Relaxed surfaces of VMgO2 (R-3m)

Miller indices refer to the conventional cell with roughly a = 3.0 Å, c = 14.7 Å. A slab's termination, or an adsorbate's site, needn't be the most stable one. Unless it was free, the lattice is the bulk crystal's, which may come from another functional.

A (10-14) slab with CO added as an adsorbate (1 C, 16 Mg, 33 O and 16 V atoms), relaxed in r2SCAN+U with the first 16 atoms held:
66
Lattice="6.757 0 0 -1.4651 10.749 0 0 0 21.0588" pbc="T T F"
O 1.22 2.715 6.013
O 3.866 8.09 6.013
O 6.621 0.028 6.063
V 1.918 0.65 6.15
O 4.015 1.324 6.125
Mg 5.998 2.026 6.123
V 3.289 3.381 6.087
O 5.369 4.011 6.116
Mg 0.558 4.716 6.129
O 2.51 5.403 6.063
V 4.564 6.024 6.149
O -0.096 6.699 6.125
Mg 1.888 7.4 6.124
V -0.821 8.755 6.086
O 1.258 9.386 6.115
Mg 3.203 10.09 6.128
Mg 4.038 1.339 8.203
O 6.029 2.035 8.18
V 1.353 2.7 8.164
O 3.407 3.345 8.223
Mg 5.362 4.026 8.209
O 0.557 4.712 8.215
Mg -0.071 6.714 8.204
O 1.919 7.409 8.176
V 4 8.074 8.164
O -0.704 8.72 8.22
Mg 1.253 9.399 8.208
O 3.204 10.087 8.213
V 5.252 10.736 8.245
O 2.048 0.648 8.26
V 2.605 5.363 8.252
O 4.694 6.02 8.261
O 4.056 1.358 10.292
V 6.139 2.027 10.316
O 1.429 2.666 10.341
Mg 3.381 3.358 10.348
O 5.339 4.038 10.347
O -0.05 6.733 10.291
V 2.037 7.389 10.314
O 4.084 8.045 10.339
Mg -0.721 8.729 10.347
O 1.234 9.411 10.332
Mg 2.064 0.665 10.351
V 0.643 4.683 10.393
O 2.72 5.344 10.397
Mg 4.708 6.042 10.352
V 3.287 10.056 10.39
O -1.392 10.726 10.38
O 2.083 0.677 12.429
V 4.181 1.343 12.403
Mg 1.435 2.66 12.425
O 3.386 3.337 12.419
O 4.769 6.061 12.405
V 0.083 6.728 12.401
Mg 4.087 8.038 12.423
O -0.726 8.743 12.438
Mg -1.358 10.726 12.432
O 6.23 1.987 12.499
V 5.457 3.993 12.476
O 0.754 4.651 12.539
Mg 2.759 5.351 12.502
O 2.137 7.357 12.49
V 1.352 9.368 12.468
O 3.423 10.038 12.541
C 3.471 5.011 14.75
O 3.97 4.754 15.736

A (10-14) slab with CO added as an adsorbate (1 C, 16 Mg, 33 O and 16 V atoms), relaxed in r2SCAN+U with the first 16 atoms held:
66
Lattice="6.757 0 0 -1.4651 10.749 0 0 0 21.0588" pbc="T T F"
O 1.22 2.715 6.013
O 3.866 8.09 6.013
O 6.621 0.028 6.063
V 1.918 0.65 6.15
O 4.015 1.324 6.125
Mg 5.998 2.026 6.123
V 3.289 3.381 6.087
O 5.369 4.011 6.116
Mg 0.558 4.716 6.129
O 2.51 5.403 6.063
V 4.564 6.024 6.149
O -0.096 6.699 6.125
Mg 1.888 7.4 6.124
V -0.821 8.755 6.086
O 1.258 9.386 6.115
Mg 3.203 10.09 6.128
Mg 4.039 1.34 8.203
O 6.028 2.035 8.174
V 1.353 2.701 8.164
O 3.406 3.345 8.221
Mg 5.362 4.027 8.209
O 0.556 4.714 8.216
V 2.604 5.363 8.246
Mg -0.074 6.715 8.203
O 1.918 7.41 8.174
V 3.998 8.076 8.173
O -0.705 8.72 8.222
Mg 1.251 9.4 8.209
O 3.203 10.087 8.22
V 5.252 10.738 8.246
O 2.048 0.648 8.261
O 4.692 6.025 8.261
O 4.056 1.36 10.296
V 6.145 2.016 10.306
O 1.434 2.671 10.342
Mg 3.386 3.357 10.346
O 5.343 4.033 10.331
O -0.058 6.737 10.296
V 2.036 7.394 10.307
O 1.236 9.411 10.335
Mg 2.068 0.668 10.352
V 0.636 4.685 10.397
O 2.718 5.346 10.379
Mg 4.708 6.045 10.356
O 4.08 8.047 10.356
Mg -0.728 8.729 10.352
V 3.287 10.057 10.401
O -1.389 10.719 10.379
O 2.093 0.682 12.429
V 4.188 1.366 12.407
Mg 1.436 2.667 12.427
O 3.376 3.371 12.442
Mg 2.754 5.354 12.43
O 4.741 6.037 12.42
V 0.078 6.728 12.405
O -0.715 8.751 12.443
Mg -1.353 10.736 12.425
O 6.245 1.976 12.491
V 5.457 3.989 12.464
O 0.769 4.668 12.546
O 2.118 7.345 12.487
Mg 4.081 8.025 12.49
V 1.352 9.37 12.467
O 3.416 10.061 12.543
C 4.351 8.356 14.823
O 4.625 8.762 15.842

A (10-14) slab with CO added as an adsorbate (1 C, 16 Mg, 33 O and 16 V atoms), relaxed in r2SCAN+U with the first 16 atoms held:
66
Lattice="6.757 0 0 -1.4651 10.749 0 0 0 21.0588" pbc="T T F"
O 1.22 2.715 6.013
O 3.866 8.09 6.013
O 6.621 0.028 6.063
V 1.918 0.65 6.15
O 4.015 1.324 6.125
Mg 5.998 2.026 6.123
V 3.289 3.381 6.087
O 5.369 4.011 6.116
Mg 0.558 4.716 6.129
O 2.51 5.403 6.063
V 4.564 6.024 6.149
O -0.096 6.699 6.125
Mg 1.888 7.4 6.124
V -0.821 8.755 6.086
O 1.258 9.386 6.115
Mg 3.203 10.09 6.128
Mg 4.04 1.339 8.205
O 6.029 2.037 8.175
V 1.355 2.699 8.164
O 3.411 3.344 8.225
Mg 5.365 4.023 8.213
O 0.557 4.712 8.211
V 2.606 5.362 8.245
Mg -0.072 6.715 8.202
O 1.918 7.41 8.175
V 3.999 8.073 8.166
O -0.705 8.719 8.222
Mg 1.251 9.4 8.209
O 3.204 10.086 8.215
V 5.252 10.738 8.246
O 2.05 0.647 8.261
O 4.696 6.018 8.263
O 4.055 1.359 10.305
V 6.142 2.026 10.315
O 1.437 2.668 10.339
Mg 3.393 3.358 10.348
O -0.054 6.733 10.294
V 2.033 7.393 10.31
O 4.081 8.04 10.345
Mg -0.725 8.728 10.349
O 1.231 9.411 10.338
Mg 2.063 0.668 10.354
O 5.351 4.038 10.379
V 0.638 4.679 10.384
O 2.72 5.347 10.376
Mg 4.714 6.031 10.355
V 3.284 10.055 10.393
O -1.392 10.721 10.381
O 2.079 0.684 12.436
V 4.174 1.358 12.419
Mg 1.425 2.668 12.422
O 3.378 3.375 12.42
Mg 2.742 5.357 12.425
O 4.737 6.032 12.418
V 0.066 6.724 12.406
Mg 4.077 8.039 12.431
O -0.737 8.74 12.443
Mg -1.366 10.73 12.432
O 6.224 1.995 12.456
O 0.753 4.658 12.505
O 2.127 7.349 12.491
V 1.342 9.371 12.473
O 3.412 10.046 12.543
V 5.432 3.989 12.616
C 5.394 3.96 14.63
O 5.353 3.94 15.777

A (10-14) slab with CO added as an adsorbate (1 C, 16 Mg, 33 O and 16 V atoms), relaxed in r2SCAN+U with the first 16 atoms held:
66
Lattice="6.757 0 0 -1.4651 10.749 0 0 0 21.0588" pbc="T T F"
O 1.22 2.715 6.013
O 3.866 8.09 6.013
O 6.621 0.028 6.063
V 1.918 0.65 6.15
O 4.015 1.324 6.125
Mg 5.998 2.026 6.123
V 3.289 3.381 6.087
O 5.369 4.011 6.116
Mg 0.558 4.716 6.129
O 2.51 5.403 6.063
V 4.564 6.024 6.149
O -0.096 6.699 6.125
Mg 1.888 7.4 6.124
V -0.821 8.755 6.086
O 1.258 9.386 6.115
Mg 3.203 10.09 6.128
Mg 4.043 1.338 8.211
O 6.027 2.035 8.17
V 1.354 2.7 8.164
O 3.409 3.34 8.227
Mg 5.363 4.026 8.208
O 0.557 4.713 8.213
V 2.605 5.362 8.248
Mg -0.073 6.715 8.204
O 1.918 7.41 8.175
V 4 8.075 8.164
O -0.704 8.72 8.221
Mg 1.252 9.4 8.208
O 3.204 10.089 8.214
V 5.253 10.738 8.247
O 2.056 0.649 8.265
O 4.694 6.022 8.261
V 6.148 2.018 10.301
O 1.437 2.669 10.335
O 5.343 4.036 10.339
O -0.057 6.734 10.299
V 2.032 7.395 10.309
O 4.081 8.041 10.341
Mg -0.726 8.731 10.349
O 1.231 9.41 10.335
Mg 2.074 0.67 10.358
O 4.069 1.355 10.361
Mg 3.39 3.349 10.35
V 0.638 4.68 10.39
O 2.719 5.348 10.381
Mg 4.709 6.04 10.354
V 3.284 10.054 10.391
O -1.388 10.719 10.379
O 2.088 0.691 12.422
O 6.225 1.981 12.444
Mg 1.423 2.672 12.42
O 3.371 3.371 12.415
Mg 2.743 5.36 12.431
O 4.728 6.054 12.434
V 0.067 6.734 12.412
Mg 4.073 8.043 12.429
O -0.741 8.75 12.444
Mg -1.371 10.735 12.427
V 5.447 4.001 12.477
O 0.761 4.665 12.541
O 2.122 7.359 12.49
V 1.337 9.38 12.468
O 3.405 10.053 12.512
V 4.16 1.376 12.571
C 4.187 1.433 14.588
O 4.216 1.465 15.735

A (10-14) slab with H2O added as an adsorbate (2 H, 16 Mg, 33 O and 16 V atoms), relaxed in r2SCAN+U with the first 16 atoms held:
67
Lattice="6.757 0 0 -1.4651 10.749 0 0 0 21.0588" pbc="T T F"
O 1.22 2.715 6.013
O 3.866 8.09 6.013
O 6.621 0.028 6.063
V 1.918 0.65 6.15
O 4.015 1.324 6.125
Mg 5.998 2.026 6.123
V 3.289 3.381 6.087
O 5.369 4.011 6.116
Mg 0.558 4.716 6.129
O 2.51 5.403 6.063
V 4.564 6.024 6.149
O -0.096 6.699 6.125
Mg 1.888 7.4 6.124
V -0.821 8.755 6.086
O 1.258 9.386 6.115
Mg 3.203 10.09 6.128
Mg 4.038 1.338 8.203
O 6.029 2.035 8.178
V 1.354 2.699 8.165
O 3.408 3.343 8.222
Mg 5.363 4.026 8.207
O 0.558 4.712 8.214
V 2.607 5.363 8.244
Mg -0.071 6.715 8.203
O 1.918 7.41 8.172
V 3.999 8.076 8.165
O -0.706 8.719 8.221
Mg 1.252 9.399 8.212
O 3.205 10.088 8.221
V 5.253 10.737 8.247
O 2.048 0.649 8.262
O 4.696 6.022 8.26
O 4.052 1.355 10.3
V 6.146 2.02 10.31
O 1.438 2.665 10.346
Mg 3.387 3.359 10.343
O 5.345 4.035 10.333
O -0.054 6.73 10.296
V 2.036 7.391 10.309
O 4.083 8.047 10.341
Mg -0.717 8.729 10.348
O 1.234 9.409 10.326
Mg 2.07 0.659 10.36
V 0.641 4.682 10.39
O 2.724 5.343 10.377
Mg 4.715 6.043 10.351
V 3.285 10.055 10.402
O -1.387 10.725 10.386
V 4.202 1.389 12.4
Mg 1.435 2.68 12.427
O 3.386 3.377 12.441
Mg 2.754 5.363 12.43
O 4.741 6.056 12.428
V 0.082 6.745 12.413
Mg 4.084 8.031 12.423
O -0.742 8.746 12.433
Mg -1.355 10.731 12.431
O 2.09 0.696 12.468
O 6.242 1.985 12.498
V 5.467 4.014 12.466
O 0.776 4.67 12.541
O 2.138 7.348 12.47
V 1.331 9.368 12.512
O 3.435 10.058 12.586
H 2.581 9.975 14.356
H 1.231 10.639 14.634
O 1.679 9.783 14.69

A (10-14) slab with H2O added as an adsorbate (2 H, 16 Mg, 33 O and 16 V atoms), relaxed in r2SCAN+U with the first 16 atoms held:
67
Lattice="6.757 0 0 -1.4651 10.749 0 0 0 21.0588" pbc="T T F"
O 1.22 2.715 6.013
O 3.866 8.09 6.013
O 6.621 0.028 6.063
V 1.918 0.65 6.15
O 4.015 1.324 6.125
Mg 5.998 2.026 6.123
V 3.289 3.381 6.087
O 5.369 4.011 6.116
Mg 0.558 4.716 6.129
O 2.51 5.403 6.063
V 4.564 6.024 6.149
O -0.096 6.699 6.125
Mg 1.888 7.4 6.124
V -0.821 8.755 6.086
O 1.258 9.386 6.115
Mg 3.203 10.09 6.128
Mg 4.038 1.338 8.203
O 6.029 2.035 8.177
V 1.354 2.699 8.164
O 3.408 3.343 8.222
Mg 5.364 4.026 8.207
O 0.558 4.712 8.213
V 2.606 5.364 8.244
Mg -0.071 6.715 8.203
O 1.917 7.41 8.172
V 3.998 8.076 8.166
O -0.706 8.719 8.221
Mg 1.251 9.399 8.212
O 3.204 10.088 8.224
V 5.253 10.737 8.247
O 2.048 0.649 8.262
O 4.695 6.023 8.26
O 4.055 1.355 10.299
V 6.146 2.02 10.31
O 1.437 2.666 10.343
Mg 3.387 3.359 10.343
O 5.345 4.035 10.332
Mg 4.715 6.042 10.35
O -0.055 6.73 10.296
V 2.036 7.393 10.31
O 4.084 8.047 10.343
Mg -0.717 8.73 10.349
O 1.232 9.41 10.329
Mg 2.07 0.659 10.359
V 0.641 4.682 10.39
O 2.724 5.343 10.377
V 3.284 10.054 10.403
O -1.391 10.723 10.386
V 4.194 1.388 12.4
Mg 1.435 2.676 12.425
O 3.385 3.376 12.441
Mg 2.753 5.362 12.429
O 4.741 6.054 12.428
V 0.084 6.743 12.412
Mg 4.087 8.024 12.423
O -0.741 8.744 12.436
Mg -1.346 10.734 12.431
O 2.091 0.697 12.451
O 6.24 1.985 12.498
V 5.468 4.013 12.465
O 0.776 4.669 12.541
O 2.138 7.348 12.468
V 1.329 9.369 12.52
O 3.439 10.056 12.594
H 2.68 9.91 14.239
O 1.846 9.624 14.69
H 1.409 10.44 14.957

A (10-14) slab with H2O added as an adsorbate (2 H, 16 Mg, 33 O and 16 V atoms), relaxed in r2SCAN+U with the first 16 atoms held:
67
Lattice="6.757 0 0 -1.4651 10.749 0 0 0 21.0588" pbc="T T F"
O 1.22 2.715 6.013
O 3.866 8.09 6.013
O 6.621 0.028 6.063
V 1.918 0.65 6.15
O 4.015 1.324 6.125
Mg 5.998 2.026 6.123
V 3.289 3.381 6.087
O 5.369 4.011 6.116
Mg 0.558 4.716 6.129
O 2.51 5.403 6.063
V 4.564 6.024 6.149
O -0.096 6.699 6.125
Mg 1.888 7.4 6.124
V -0.821 8.755 6.086
O 1.258 9.386 6.115
Mg 3.203 10.09 6.128
Mg 4.04 1.34 8.207
O 6.03 2.034 8.172
V 1.354 2.698 8.164
O 3.406 3.345 8.221
Mg 5.363 4.023 8.208
O 0.558 4.712 8.212
V 2.606 5.362 8.244
Mg -0.073 6.713 8.202
O 1.918 7.41 8.178
V 3.999 8.075 8.166
O -0.704 8.719 8.223
Mg 1.251 9.403 8.207
O 3.204 10.087 8.222
V 5.253 10.738 8.247
O 2.049 0.646 8.262
O 4.694 6.023 8.26
O 4.062 1.359 10.296
V 6.145 2.016 10.309
O 1.438 2.663 10.341
Mg 3.39 3.35 10.349
O 5.345 4.037 10.333
O -0.056 6.734 10.295
V 2.03 7.394 10.31
O 4.078 8.042 10.346
Mg -0.727 8.727 10.346
O 1.232 9.417 10.339
Mg 2.074 0.67 10.362
V 0.639 4.679 10.388
O 2.718 5.35 10.377
Mg 4.709 6.035 10.352
V 3.285 10.056 10.402
O -1.388 10.715 10.384
Mg 1.424 2.675 12.423
O 3.366 3.376 12.429
Mg 2.747 5.346 12.43
O 4.73 6.048 12.43
V 0.066 6.712 12.407
Mg 4.086 8.021 12.43
O -0.731 8.732 12.439
Mg -1.362 10.729 12.428
O 2.077 0.669 12.471
V 4.177 1.366 12.453
O 6.249 1.976 12.473
V 5.446 3.982 12.473
O 0.764 4.665 12.538
O 2.124 7.344 12.501
V 1.34 9.332 12.46
O 3.42 10.013 12.579
H 4.378 0.09 14.459
H 3.008 0.763 14.463
O 3.946 0.943 14.646

A (10-14) slab (16 Mg, 32 O and 16 V atoms), relaxed in r2SCAN+U with the first 16 atoms held:
64
Lattice="6.757 0 0 -1.4651 10.749 0 0 0 21.0588" pbc="T T F"
O 1.22 2.715 6.013
O 3.866 8.09 6.013
O 6.621 0.028 6.063
V 1.918 0.65 6.15
O 4.015 1.324 6.125
Mg 5.998 2.026 6.123
V 3.289 3.381 6.087
O 5.369 4.011 6.116
Mg 0.558 4.716 6.129
O 2.51 5.403 6.063
V 4.564 6.024 6.149
O -0.096 6.699 6.125
Mg 1.888 7.4 6.124
V -0.821 8.755 6.086
O 1.258 9.386 6.115
Mg 3.203 10.09 6.128
Mg 4.039 1.339 8.204
O 6.029 2.035 8.177
V 1.353 2.7 8.165
O 3.407 3.344 8.222
Mg 5.363 4.025 8.209
O 0.558 4.712 8.215
V 2.607 5.362 8.246
Mg -0.072 6.714 8.204
O 1.918 7.409 8.177
V 3.999 8.074 8.165
O -0.704 8.719 8.222
Mg 1.252 9.4 8.209
O 3.204 10.087 8.215
V 5.252 10.737 8.246
O 2.049 0.648 8.261
O 4.695 6.022 8.261
O 4.056 1.358 10.298
V 6.144 2.018 10.312
O 1.436 2.668 10.343
Mg 3.388 3.355 10.349
O 5.344 4.036 10.335
O -0.055 6.733 10.298
V 2.033 7.393 10.312
O 4.082 8.043 10.343
Mg -0.724 8.729 10.35
O 1.232 9.41 10.335
Mg 2.066 0.666 10.355
V 0.64 4.68 10.393
O 2.722 5.346 10.381
Mg 4.712 6.041 10.354
V 3.286 10.055 10.393
O -1.39 10.72 10.381
O 2.089 0.681 12.433
V 4.186 1.355 12.41
Mg 1.436 2.665 12.43
O 3.381 3.369 12.443
Mg 2.753 5.355 12.433
O 4.735 6.055 12.433
V 0.075 6.73 12.41
Mg 4.082 8.039 12.43
O -0.73 8.744 12.444
Mg -1.358 10.729 12.433
O 6.241 1.978 12.496
V 5.461 3.999 12.47
O 0.774 4.666 12.543
O 2.129 7.352 12.496
V 1.35 9.373 12.47
O 3.419 10.04 12.543
